Relaxed structures from a DFT study of one Hf atom on free-standing monolayer 1H-WS2 with one S vacancy in the upper face

They can include metastable forms and reference structures, such as a clean host or a free molecule. Learned potentials proposed many of the starting structures, and made any amorphous part.

A slab (HfS53W27, net moment 2 μB), relaxed in r2SCAN+rVV10:
81
Lattice="14.2655 8.2362 0 -14.2655 8.2362 0 0 0 17" pbc="T T F"
S -0.001 0.022 6.705
S -1.587 2.834 6.817
S 1.585 2.834 6.816
S -11.038 8.225 6.816
S 11.036 8.226 6.817
S -1.643 13.715 6.817
S 1.641 13.715 6.817
S -4.758 2.768 6.914
S 4.756 2.768 6.914
S -9.474 5.491 6.902
S -6.327 5.51 6.935
S -3.175 5.52 6.927
S 3.173 5.521 6.927
S 6.325 5.51 6.935
S 9.472 5.491 6.902
S -0.001 5.556 6.902
S -7.917 8.258 6.927
S -4.756 8.258 6.946
S -1.591 8.271 6.935
S 1.589 8.271 6.935
S 4.754 8.258 6.946
S 7.915 8.258 6.927
S -6.35 10.993 6.935
S -3.176 10.996 6.927
S -0.001 11.002 6.914
S 3.174 10.996 6.927
S 6.348 10.993 6.935
W -1.572 0.928 8.288
W 1.57 0.929 8.287
W -0.001 14.681 8.288
W -0.001 3.682 8.406
W -11.096 6.428 8.405
W 11.094 6.428 8.406
W -6.332 3.677 8.494
W -3.153 3.665 8.46
W 3.151 3.665 8.46
W 6.33 3.677 8.494
W -7.923 6.425 8.486
W -4.75 6.424 8.504
W -1.586 6.432 8.486
W 1.584 6.432 8.486
W 4.748 6.424 8.504
W 7.92 6.425 8.486
W -9.535 9.167 8.46
W -6.348 9.17 8.504
W -3.171 9.181 8.504
W -0.001 9.184 8.494
W 3.168 9.181 8.504
W 6.346 9.17 8.504
W 9.533 9.167 8.46
W -4.76 11.917 8.486
W -1.58 11.943 8.46
W 1.578 11.943 8.46
W 4.758 11.917 8.486
S -1.516 2.67 9.974
S 1.514 2.67 9.973
S -4.728 2.751 10.035
S 4.725 2.751 10.035
S -9.538 5.528 10.02
S -3.153 5.484 10.047
S -0.001 5.482 10.02
S 3.151 5.484 10.047
S 9.536 5.528 10.02
S -11.216 8.246 9.973
S 11.214 8.246 9.974
S -7.96 8.257 10.047
S 7.958 8.257 10.047
S -3.155 11.033 10.047
S -0.001 11.037 10.035
S 3.153 11.033 10.047
S -1.537 13.858 9.973
S 1.535 13.859 9.974
S -6.341 5.508 10.06
S 6.339 5.507 10.06
S -4.756 8.258 10.067
S -1.581 8.261 10.06
S 1.579 8.261 10.06
S 4.754 8.258 10.067
S -6.346 11.006 10.06
S 6.343 11.006 10.06
Hf 0 0.023 10.295

A slab (HfS53W27, net moment 2 μB), relaxed in r2SCAN+rVV10:
81
Lattice="14.2655 8.2362 0 -14.2655 8.2362 0 0 0 17" pbc="T T F"
Hf 12.652 9.165 6.045
S 0.044 16.444 7.649
S -1.596 2.748 7.746
S 1.619 2.772 7.727
S 11.088 8.243 7.747
S -1.594 13.681 7.725
S -4.767 2.751 7.815
S 4.767 2.751 7.809
S -9.517 5.494 7.812
S -6.347 5.491 7.833
S -3.179 5.489 7.82
S 0.006 5.51 7.794
S 3.183 5.505 7.812
S 6.341 5.496 7.822
S -7.929 8.236 7.821
S -4.763 8.228 7.833
S -1.59 8.232 7.821
S 1.591 8.244 7.821
S 4.759 8.245 7.833
S 7.923 8.244 7.82
S -11.088 8.254 7.759
S -6.346 10.972 7.822
S -3.178 10.961 7.811
S 0 10.966 7.807
S 3.17 10.982 7.819
S 6.336 10.986 7.832
S -4.768 13.711 7.795
S 1.576 13.707 7.755
W 1.521 0.959 9.25
W -0.065 14.667 9.245
W -1.471 0.856 9.293
W 0.03 3.64 9.318
W -3.135 14.625 9.318
W 3.127 14.665 9.332
W -3.168 3.639 9.369
W -6.341 3.66 9.393
W 3.167 3.659 9.356
W 6.34 3.662 9.382
W -7.941 6.41 9.386
W -4.757 6.397 9.395
W -1.583 6.393 9.374
W 1.589 6.406 9.373
W 4.758 6.41 9.389
W 7.937 6.41 9.375
W -6.35 9.147 9.392
W -3.173 9.146 9.388
W -0.002 9.149 9.38
W -9.53 9.157 9.362
W 3.169 9.16 9.391
W 6.346 9.156 9.395
W 9.529 9.16 9.369
W -4.754 11.892 9.373
W -1.586 11.898 9.354
W 1.57 11.908 9.36
W 4.743 11.907 9.385
S -4.734 2.733 10.947
S -1.511 2.655 10.876
S 1.546 2.69 10.895
S 4.738 2.742 10.933
S -9.563 5.52 10.926
S -3.155 5.464 10.943
S 0.007 5.455 10.915
S 3.164 5.477 10.938
S 6.352 5.495 10.945
S -7.959 8.24 10.947
S -1.583 8.223 10.944
S 1.581 8.232 10.946
S 7.956 8.236 10.944
S 11.213 8.219 10.874
S -11.214 8.263 10.87
S -6.339 10.985 10.947
S -3.162 10.993 10.938
S -0.006 10.996 10.931
S 3.149 11.007 10.945
S -4.719 13.739 10.916
S -1.554 13.785 10.892
S 1.502 13.812 10.869
S -6.352 5.491 10.955
S -4.76 8.232 10.955
S 4.756 8.241 10.955
S 6.333 10.991 10.955

A slab (HfS53W27), relaxed in r2SCAN+rVV10:
81
Lattice="14.2655 8.2362 0 -14.2655 8.2362 0 0 0 17" pbc="T T F"
Hf -2.103 15.087 6.419
S -0.996 13.099 6.62
S 14.186 8.254 6.92
S 1.813 13.6 7.114
S 1.576 2.773 7.225
S 9.572 5.593 7.248
S -11.118 8.253 7.21
S -3.181 10.92 7.217
S -1.644 2.822 7.283
S 4.753 2.758 7.287
S -9.445 5.465 7.331
S -0.002 5.541 7.325
S 3.183 5.503 7.34
S 6.345 5.528 7.335
S -7.935 8.232 7.319
S -4.769 8.213 7.34
S -1.574 8.202 7.344
S 10.899 8.596 7.319
S 0.129 10.77 7.283
S -6.349 10.99 7.284
S -4.827 2.837 7.446
S -6.344 5.502 7.411
S -3.194 5.501 7.39
S 1.635 8.199 7.375
S 4.778 8.247 7.407
S 7.892 8.31 7.412
S 3.251 10.919 7.35
S 6.357 10.994 7.438
W 0.045 14.528 8.358
W 1.398 0.898 8.672
W -1.524 11.835 8.679
W -1.457 0.991 8.757
W 3.153 3.637 8.847
W -0.009 3.677 8.823
W -9.559 9.159 8.828
W -4.714 11.932 8.782
W 1.622 11.871 8.814
W 3.153 14.642 8.775
W 6.341 3.671 8.858
W -7.943 6.438 8.927
W -1.586 6.406 8.927
W 1.598 6.384 8.922
W 4.76 6.396 8.93
W 7.948 6.433 8.892
W 11.061 6.58 8.855
W 0.026 9.09 8.921
W -6.353 9.172 8.873
W -3.169 9.16 8.865
W 4.751 11.907 8.95
W -6.366 3.715 9.019
W -3.175 3.682 8.956
W -4.763 6.43 8.957
W 3.184 9.137 8.96
W 6.333 9.162 9.001
W 9.446 9.249 9.011
S -1.476 13.805 10.077
S 1.451 13.831 10.236
S 1.509 2.622 10.338
S -11.301 8.256 10.293
S -3.112 11.061 10.335
S -1.484 2.687 10.428
S -9.592 5.556 10.449
S -7.983 8.298 10.441
S 11.258 8.345 10.418
S -9.532 10.964 10.408
S -6.294 11.029 10.388
S -0.012 11.016 10.369
S -4.702 13.717 10.396
S 3.168 5.424 10.467
S -3.158 5.511 10.517
S 0.006 5.451 10.46
S 6.37 5.47 10.453
S -6.372 5.572 10.542
S 1.59 8.203 10.51
S 4.744 8.205 10.535
S 7.926 8.209 10.55
S -4.763 8.304 10.463
S -1.608 8.253 10.474
S 3.127 11.015 10.484
S -4.752 2.814 10.581
S 6.302 11.011 10.563

A slab (HfS53W27), relaxed in r2SCAN+rVV10:
81
Lattice="14.2655 8.2362 0 -14.2655 8.2362 0 0 0 17" pbc="T T F"
S 2.154 3.085 5.702
Hf 0.938 2.274 7.38
S 0 16.454 7.976
S -1.551 2.755 8.063
S -6.36 5.491 8.132
S -3.183 5.5 8.133
S 6.3 5.469 8.147
S 9.49 5.48 8.119
S -4.779 8.237 8.149
S 7.907 8.224 8.125
S -11.151 8.302 8.128
S 11.096 8.251 8.072
S -6.383 10.974 8.148
S -3.187 10.976 8.14
S -0.017 10.963 8.143
S 3.145 10.962 8.139
S 6.318 10.963 8.13
S 9.496 10.98 8.116
S -1.57 13.713 8.091
S 1.562 13.705 8.095
S 4.738 13.723 8.117
S 4.66 2.731 8.165
S 3.108 5.42 8.173
S 0.013 5.471 8.154
S -7.967 8.246 8.151
S -1.598 8.226 8.153
S 1.568 8.211 8.164
S 4.723 8.203 8.151
W -1.522 0.897 9.584
W 11.114 6.418 9.643
W 0.01 14.711 9.614
W -3.171 3.65 9.672
W 3.053 3.579 9.722
W 6.291 3.645 9.715
W 0.009 3.659 9.743
W -7.954 6.4 9.695
W -4.773 6.397 9.701
W -1.599 6.391 9.713
W 1.559 6.375 9.731
W 4.718 6.372 9.718
W 7.911 6.397 9.69
W -12.749 9.053 9.737
W -9.566 9.147 9.721
W -6.371 9.146 9.712
W -0.018 9.144 9.718
W 3.151 9.139 9.715
W 6.325 9.133 9.697
W 9.519 9.145 9.666
W -3.188 9.151 9.71
W -4.775 11.896 9.696
W -1.591 11.907 9.691
W 1.56 11.898 9.694
W 4.733 11.89 9.688
W 7.911 11.886 9.684
W 3.136 14.648 9.662
S -1.572 2.647 11.221
S 9.529 5.509 11.232
S 7.938 8.23 11.246
S 11.189 8.238 11.186
S 6.325 10.972 11.249
S 9.514 10.969 11.235
S 4.714 13.723 11.24
S -1.548 13.811 11.209
S 1.528 13.796 11.219
S 1.495 2.627 11.295
S 4.684 2.741 11.284
S 3.139 5.415 11.282
S -6.364 5.476 11.254
S -3.187 5.454 11.257
S -0.028 5.479 11.299
S 6.325 5.479 11.266
S -11.169 8.187 11.275
S -7.962 8.224 11.271
S -4.777 8.228 11.269
S -1.609 8.229 11.275
S 1.57 8.227 11.283
S 4.741 8.216 11.271
S -6.367 10.982 11.267
S -3.183 10.999 11.261
S -0.019 10.993 11.267
S 3.149 10.99 11.262

A slab (HfS53W27), relaxed in r2SCAN+rVV10:
81
Lattice="14.2655 8.2362 0 -14.2655 8.2362 0 0 0 17" pbc="T T F"
S -1.59 13.046 5.704
Hf -1.492 14.513 7.377
S -14.242 8.234 7.974
S -4.753 2.748 8.112
S -1.589 2.727 8.07
S 1.612 2.728 8.088
S 4.77 2.759 8.14
S -9.507 5.497 8.113
S -6.327 5.509 8.126
S -3.161 5.503 8.122
S 0.007 5.504 8.116
S 3.174 5.497 8.137
S 6.349 5.497 8.149
S 4.749 8.246 8.146
S 7.918 8.232 8.13
S 11.112 8.192 8.059
S -11.081 8.257 8.092
S -7.913 8.258 8.136
S -4.735 8.27 8.147
S -1.579 8.272 8.144
S 1.578 8.267 8.145
S 3.149 11.002 8.148
S 6.338 10.988 8.129
S 1.509 13.731 8.124
S -6.32 10.999 8.161
S -3.132 11.06 8.17
S -0.027 11.06 8.162
S -4.724 13.716 8.151
W 0.006 3.628 9.64
W -12.728 9.097 9.611
W 12.734 9.095 9.581
W -3.153 3.645 9.663
W -6.331 3.668 9.68
W 3.166 3.65 9.688
W 6.345 3.669 9.715
W -11.109 6.422 9.658
W -7.923 6.418 9.684
W -4.739 6.418 9.693
W -1.577 6.412 9.688
W 1.583 6.413 9.693
W 4.754 6.411 9.707
W 7.938 6.414 9.71
W 9.526 9.147 9.668
W -9.517 9.162 9.691
W -6.332 9.163 9.712
W -3.151 9.19 9.715
W -0.003 9.191 9.712
W 3.167 9.17 9.708
W 6.346 9.16 9.697
W -4.735 11.924 9.728
W 1.569 11.937 9.717
W 4.754 11.914 9.691
W -1.564 12.029 9.719
W -3.158 14.627 9.739
W 0.057 14.736 9.732
S -4.736 2.737 11.231
S -1.533 2.653 11.184
S 1.538 2.66 11.206
S -9.52 5.518 11.236
S -6.332 5.498 11.245
S -3.151 5.472 11.243
S 0.001 5.455 11.23
S -11.176 8.241 11.215
S 11.193 8.264 11.218
S 4.743 2.746 11.264
S 3.156 5.482 11.258
S 6.341 5.505 11.272
S 9.514 5.511 11.296
S -7.936 8.239 11.259
S -4.738 8.248 11.268
S -1.575 8.244 11.263
S 1.579 8.248 11.264
S 4.759 8.249 11.266
S 7.956 8.258 11.254
S -6.332 10.989 11.28
S -3.113 11.036 11.279
S -0.024 11.035 11.281
S 3.171 11.009 11.268
S 6.349 10.999 11.25
S 1.598 13.805 11.27
S -1.522 13.853 11.291

A slab (HfS53W27, net moment 2 μB), relaxed in r2SCAN+rVV10:
81
Lattice="14.2655 8.2362 0 -14.2655 8.2362 0 0 0 17" pbc="T T F"
S 1.648 2.723 6.341
S -0.059 0.055 6.382
S 4.773 2.755 6.431
S -3.179 5.525 6.434
S -0.014 5.546 6.396
S 3.167 5.527 6.425
S 6.334 5.506 6.445
S 9.508 5.507 6.448
S -11.106 8.258 6.402
S 7.905 8.251 6.446
S 9.476 10.969 6.431
S -1.563 13.762 6.44
S 1.544 13.759 6.431
S -1.591 2.672 6.452
S -9.52 5.512 6.458
S -6.343 5.512 6.473
S -4.762 8.244 6.48
S -7.928 8.25 6.46
S -1.595 8.26 6.465
S 1.578 8.262 6.458
S 4.74 8.269 6.455
S 11.137 8.294 6.491
S -6.336 10.99 6.46
S -3.165 11.002 6.471
S -0.009 11.008 6.471
S 3.152 11.015 6.467
S 6.329 11.012 6.468
W 1.528 0.932 7.902
W 0.05 3.645 7.861
W -6.337 3.678 8.027
W -3.182 3.663 7.952
W 3.172 3.676 7.966
W 6.335 3.675 8.009
W -11.134 6.446 7.989
W -7.94 6.428 8.029
W -4.761 6.41 8.039
W -1.594 6.407 7.995
W 1.585 6.412 7.999
W 4.746 6.426 8.005
W 7.915 6.421 8.008
W 11.098 6.431 8.001
W -9.534 9.168 8
W -6.352 9.166 8.034
W -3.175 9.17 8.036
W -0.007 9.17 8.029
W 3.157 9.179 8.026
W 6.327 9.171 8.019
W 9.482 9.166 8.008
W -4.758 11.916 8.023
W -1.582 11.936 8.029
W 1.564 11.939 8.027
W 4.74 11.925 8.029
W -0.007 14.751 7.966
W -1.479 0.917 8.106
S 1.542 2.722 9.492
S 11.047 8.228 9.542
S -11.204 8.276 9.527
S -4.709 2.743 9.577
S 4.73 2.762 9.558
S -0.007 5.448 9.563
S -9.552 5.533 9.574
S -6.358 5.504 9.595
S -3.142 5.459 9.607
S 3.166 5.489 9.555
S 6.329 5.506 9.569
S 9.51 5.516 9.572
S -4.763 8.25 9.598
S -1.587 8.233 9.58
S 1.579 8.24 9.579
S 7.908 8.245 9.578
S -7.961 8.26 9.587
S 4.743 8.252 9.581
S -6.351 11.005 9.585
S -3.169 11.015 9.592
S -0.007 11.012 9.593
S 3.151 11.019 9.591
S 6.334 11.002 9.587
S -1.556 13.828 9.562
S 1.535 13.834 9.556
Hf -1.482 3.38 10.108
S -0.967 1.206 10.659

A slab (HfS53W27), relaxed in r2SCAN+rVV10:
81
Lattice="14.2655 8.2362 0 -14.2655 8.2362 0 0 0 17" pbc="T T F"
S -0.004 16.453 6.024
S -1.599 2.746 6.135
S 1.592 2.736 6.144
S -11.133 8.252 6.141
S 11.127 8.251 6.136
S -1.595 13.698 6.093
S 1.595 13.695 6.091
S -4.752 2.747 6.181
S 4.748 2.745 6.184
S -9.507 5.487 6.157
S -6.344 5.493 6.185
S -3.183 5.492 6.176
S -0.001 5.508 6.169
S 3.179 5.487 6.178
S 6.342 5.491 6.186
S 9.507 5.489 6.159
S -7.949 8.242 6.182
S -4.773 8.235 6.187
S -1.597 8.237 6.174
S 1.595 8.236 6.174
S 4.77 8.232 6.187
S 7.946 8.24 6.18
S -6.353 10.979 6.182
S -3.181 10.973 6.164
S -0.001 10.964 6.154
S 3.18 10.971 6.163
S 6.35 10.978 6.18
W -1.464 0.911 7.649
W 0.008 14.652 7.59
W 1.456 0.891 7.659
W -6.338 3.661 7.746
W -3.166 3.662 7.738
W -0.005 3.653 7.694
W 3.162 3.658 7.741
W 6.335 3.66 7.749
W -7.942 6.407 7.738
W -1.603 6.409 7.737
W 1.601 6.408 7.737
W 7.941 6.408 7.738
W -0.001 9.148 7.73
W -9.552 9.151 7.735
W -6.361 9.152 7.749
W -3.18 9.157 7.74
W 3.178 9.155 7.74
W 6.358 9.15 7.747
W 9.547 9.152 7.731
W -4.754 11.9 7.731
W -1.58 11.901 7.704
W 1.581 11.9 7.704
W 4.753 11.898 7.73
W -3.134 14.641 7.685
W 3.134 14.638 7.685
W -4.763 6.406 7.751
W 4.76 6.404 7.752
S -11.223 8.222 9.245
S 11.222 8.23 9.239
S -1.523 13.787 9.23
S 1.529 13.784 9.234
S -1.553 2.673 9.284
S 1.546 2.668 9.284
S -6.357 5.493 9.308
S -3.171 5.484 9.313
S -0.001 5.501 9.297
S 3.168 5.483 9.314
S 6.355 5.494 9.309
S -7.966 8.235 9.304
S -4.768 8.243 9.309
S -1.591 8.246 9.299
S 1.589 8.246 9.3
S 4.766 8.242 9.309
S 7.964 8.236 9.302
S -9.524 10.97 9.307
S -6.338 10.987 9.306
S -3.159 11.003 9.29
S 0 10.995 9.276
S 3.158 11.001 9.29
S 6.337 10.986 9.304
S 9.52 10.971 9.304
S -4.714 13.742 9.278
S 4.714 13.739 9.278
Hf -0.004 3.647 10.976

A slab (HfS53W27), relaxed in r2SCAN+rVV10:
81
Lattice="14.2655 8.2362 0 -14.2655 8.2362 0 0 0 17" pbc="T T F"
S 1.639 2.755 6.325
S 3.206 5.524 6.314
S 6.36 5.5 6.332
S -9.48 10.976 6.337
S -4.756 13.711 6.333
S -1.555 13.728 6.345
S -0.037 0.054 6.374
S -9.516 5.516 6.386
S -6.313 5.497 6.436
S -0.014 5.526 6.395
S -7.92 8.226 6.382
S -4.736 8.192 6.425
S -1.592 8.209 6.421
S -11.114 8.253 6.353
S 1.591 8.274 6.355
S 4.773 8.274 6.351
S 7.955 8.265 6.379
S 11.139 8.282 6.439
S -6.321 10.949 6.351
S -3.15 10.957 6.374
S 0.004 10.988 6.378
S 3.164 11.025 6.366
S 6.355 11.01 6.392
S 1.549 13.766 6.368
S -4.702 2.765 6.5
S -3.153 5.41 6.522
S -1.559 2.704 6.644
W 1.557 0.951 7.881
W 0.15 3.701 7.936
W 3.217 3.708 7.88
W -11.131 6.434 7.929
W 1.648 6.431 7.894
W 4.778 6.426 7.898
W 7.932 6.404 7.907
W -6.339 9.144 7.949
W -9.518 9.161 7.921
W 0.008 9.162 7.946
W 3.181 9.187 7.917
W 6.347 9.162 7.936
W -7.901 11.899 7.897
W -4.75 11.883 7.912
W -1.577 11.906 7.935
W 1.571 11.931 7.935
W 4.744 11.919 7.942
W -3.175 14.604 7.903
W -0.058 14.72 7.915
W -7.934 6.417 7.965
W -4.745 6.393 8.03
W -1.582 6.409 8.02
W 9.501 9.133 8.002
W -3.165 9.153 7.971
W 7.906 11.904 7.994
W 12.712 9.002 8.084
W -3.184 3.611 8.155
S 1.704 2.696 9.514
S 4.783 2.769 9.459
S -9.548 5.515 9.503
S 3.217 5.513 9.469
S 6.351 5.491 9.461
S 0.083 5.586 9.539
S 11.061 8.062 9.544
S 4.757 8.247 9.477
S 7.897 8.201 9.514
S -11.159 8.258 9.471
S -7.949 8.256 9.51
S -4.761 8.26 9.545
S -1.569 8.276 9.541
S 1.622 8.257 9.479
S -6.336 10.99 9.482
S -3.167 11.007 9.503
S 0.006 11.002 9.503
S 3.156 11.011 9.497
S 6.299 10.981 9.518
S -4.765 13.7 9.467
S -1.581 13.769 9.492
S 1.522 13.811 9.485
S -6.373 5.501 9.56
S -3.154 5.501 9.636
S 9.39 10.945 9.6
S -2.117 2.247 10.055
Hf -0.274 3.455 10.686

A slab (HfS53W27), relaxed in r2SCAN+rVV10:
81
Lattice="14.2655 8.2362 0 -14.2655 8.2362 0 0 0 17" pbc="T T F"
S 1.598 2.107 6.028
W 1.578 3.788 7.331
S -0.003 5.551 7.659
S 3.174 5.566 7.663
S -11.081 8.239 7.678
S 11.068 8.238 7.746
S 14.218 8.251 7.661
S -1.584 13.73 7.726
S 1.535 13.725 7.706
S 4.744 13.715 7.742
S -1.688 2.68 7.767
S -6.359 5.48 7.779
S -3.211 5.462 7.79
S 6.343 5.485 7.777
S 9.488 5.485 7.762
S -7.934 8.231 7.76
S -4.774 8.23 7.778
S -1.619 8.241 7.769
S 4.75 8.238 7.779
S 7.908 8.233 7.783
S 1.573 8.262 7.753
S -9.508 10.978 7.775
S -6.352 10.974 7.773
S -3.184 10.988 7.765
S -0.024 10.98 7.76
S 3.145 10.984 7.759
S 6.316 10.973 7.775
S 9.467 10.967 7.788
W 1.554 0.919 9.153
W -0.013 14.723 9.239
W -7.955 6.402 9.321
W -4.778 6.4 9.345
W -1.622 6.408 9.333
W 1.586 6.443 9.317
W 4.753 6.396 9.338
W 7.916 6.401 9.341
W -9.543 9.142 9.304
W -6.36 9.145 9.337
W 6.322 9.148 9.345
W 9.491 9.139 9.347
W 12.695 9.074 9.283
W -3.191 9.163 9.334
W -0.02 9.151 9.324
W 3.151 9.158 9.328
W -7.929 11.889 9.342
W -4.764 11.897 9.331
W -1.594 11.914 9.319
W 1.553 11.915 9.311
W 4.724 11.899 9.323
W 7.886 11.886 9.346
W -3.172 14.639 9.301
W 3.122 14.648 9.259
W -3.235 3.633 9.364
W 3.189 3.654 9.356
Hf -0.072 3.603 9.461
S -11.246 8.235 10.791
S -1.547 13.803 10.848
S 1.527 13.812 10.836
S 1.637 2.609 10.899
S -6.379 5.493 10.9
S -3.186 5.483 10.905
S 3.144 5.492 10.887
S 6.326 5.486 10.905
S -0.001 5.587 10.938
S -7.97 8.226 10.883
S -4.774 8.238 10.902
S -1.613 8.237 10.893
S 4.735 8.225 10.9
S 7.91 8.224 10.911
S 11.134 8.195 10.873
S 1.571 8.251 10.891
S -9.491 10.929 10.911
S -6.342 10.975 10.9
S -3.172 11.001 10.894
S -0.018 10.995 10.883
S 3.133 11.002 10.885
S 6.295 10.984 10.904
S 9.451 10.963 10.922
S -4.747 13.729 10.888
S 4.692 13.749 10.862
S -1.695 2.59 10.972

A slab (HfS53W27, net moment 2 μB), relaxed in r2SCAN+rVV10:
81
Lattice="14.2655 8.2362 0 -14.2655 8.2362 0 0 0 17" pbc="T T F"
S -1.574 13.042 5.706
Hf -1.485 14.512 7.375
S -14.235 8.233 7.971
S -4.747 2.745 8.111
S -1.583 2.724 8.068
S 1.619 2.726 8.087
S 4.777 2.757 8.139
S -9.501 5.494 8.111
S -6.321 5.506 8.125
S -3.155 5.499 8.121
S 0.013 5.501 8.115
S 3.18 5.495 8.136
S 6.355 5.494 8.148
S 4.755 8.243 8.145
S 7.924 8.229 8.128
S 11.118 8.188 8.057
S -11.074 8.254 8.091
S -7.907 8.255 8.135
S -4.729 8.267 8.146
S -1.573 8.268 8.143
S 1.584 8.264 8.143
S 3.155 10.999 8.147
S 6.344 10.985 8.128
S -4.719 13.712 8.149
S 1.514 13.73 8.124
S -6.314 10.996 8.16
S -3.127 11.057 8.168
S -0.021 11.057 8.16
W 0.013 3.625 9.639
W -12.721 9.094 9.609
W 12.741 9.091 9.579
W -3.147 3.642 9.662
W 3.172 3.648 9.687
W -6.324 3.665 9.679
W 6.351 3.667 9.714
W -11.103 6.419 9.657
W -7.917 6.415 9.683
W -4.733 6.415 9.692
W -1.571 6.409 9.686
W 1.589 6.411 9.692
W 4.76 6.409 9.706
W 7.944 6.412 9.708
W 9.533 9.144 9.667
W -9.51 9.159 9.69
W -6.325 9.16 9.71
W -3.145 9.187 9.714
W 0.003 9.188 9.711
W 3.173 9.167 9.707
W 6.352 9.158 9.696
W -4.729 11.921 9.726
W 1.574 11.934 9.716
W 4.76 11.911 9.69
W -1.56 12.026 9.717
W -3.152 14.621 9.737
W 0.064 14.739 9.732
S -1.526 2.65 11.182
S -4.729 2.734 11.23
S 1.545 2.657 11.205
S -9.514 5.515 11.235
S -6.326 5.495 11.245
S -3.145 5.468 11.242
S 0.007 5.452 11.228
S -11.169 8.238 11.214
S 11.2 8.26 11.215
S 6.355 10.996 11.249
S 4.749 2.743 11.263
S 3.162 5.479 11.257
S 6.348 5.502 11.271
S 9.52 5.508 11.294
S -7.929 8.236 11.258
S -4.731 8.245 11.267
S -1.569 8.241 11.262
S 1.585 8.245 11.263
S 4.765 8.246 11.265
S 7.962 8.256 11.252
S -6.326 10.986 11.279
S -3.107 11.033 11.277
S -0.019 11.032 11.279
S 3.176 11.007 11.266
S 1.604 13.803 11.269
S -1.515 13.851 11.289

A slab (HfS53W27, net moment 2 μB), relaxed in r2SCAN+rVV10:
81
Lattice="14.2655 8.2362 0 -14.2655 8.2362 0 0 0 17" pbc="T T F"
S -0.005 5.671 6.563
S -1.704 2.664 6.74
S 1.695 2.663 6.741
S -3.196 5.433 6.736
S 3.187 5.433 6.737
S -9.535 5.51 6.698
S -6.348 5.505 6.693
S 6.339 5.505 6.693
S 9.526 5.51 6.698
S -7.934 8.246 6.7
S -4.745 8.235 6.703
S 4.736 8.235 6.703
S 7.925 8.246 6.7
S -1.601 8.27 6.692
S 1.591 8.27 6.692
S -6.316 10.981 6.684
S -3.14 11.012 6.706
S -0.005 11.018 6.722
S 3.131 11.012 6.706
S 6.307 10.981 6.684
S -1.526 13.79 6.741
S 1.516 13.79 6.741
S -4.763 2.751 6.758
S 4.754 2.751 6.758
S -11.146 8.284 6.779
S 11.137 8.284 6.779
S -0.005 0.115 6.861
W -0.004 3.711 7.902
W -1.616 6.422 8.228
W 1.606 6.422 8.228
W -7.932 6.415 8.258
W -4.764 6.405 8.273
W 4.755 6.405 8.273
W 7.923 6.415 8.258
W -9.484 9.143 8.302
W 9.475 9.143 8.302
W -6.332 9.152 8.257
W -3.167 9.175 8.265
W -0.005 9.168 8.262
W 3.158 9.174 8.265
W 6.323 9.152 8.257
W -7.878 11.908 8.253
W -4.739 11.906 8.255
W -1.572 11.933 8.292
W 1.563 11.933 8.292
W 4.73 11.906 8.255
W 7.869 11.908 8.253
W -3.159 14.644 8.278
W 3.15 14.643 8.278
W -0.005 14.746 8.339
W -1.593 0.954 8.429
W 1.584 0.952 8.429
W -3.209 3.62 8.381
W 3.2 3.62 8.381
S -0.005 5.437 9.69
S -6.361 5.497 9.824
S -3.18 5.513 9.848
S 3.17 5.512 9.848
S 6.352 5.497 9.824
S 9.503 5.488 9.822
S -7.896 8.224 9.842
S -4.751 8.246 9.825
S -1.589 8.239 9.814
S 1.579 8.239 9.815
S 4.742 8.246 9.825
S 7.887 8.224 9.842
S -9.366 10.981 9.85
S -6.306 10.983 9.818
S -3.166 11.002 9.834
S -0.005 10.989 9.849
S 3.156 11.002 9.835
S 6.297 10.983 9.817
S 9.357 10.981 9.849
S 4.753 13.724 9.822
S -11.067 8.153 9.866
S 11.058 8.153 9.866
S -1.573 13.788 9.867
S 1.564 13.788 9.867
Hf -0.005 3.041 10.35
S -2.25 2.419 10.437
S 2.241 2.418 10.437
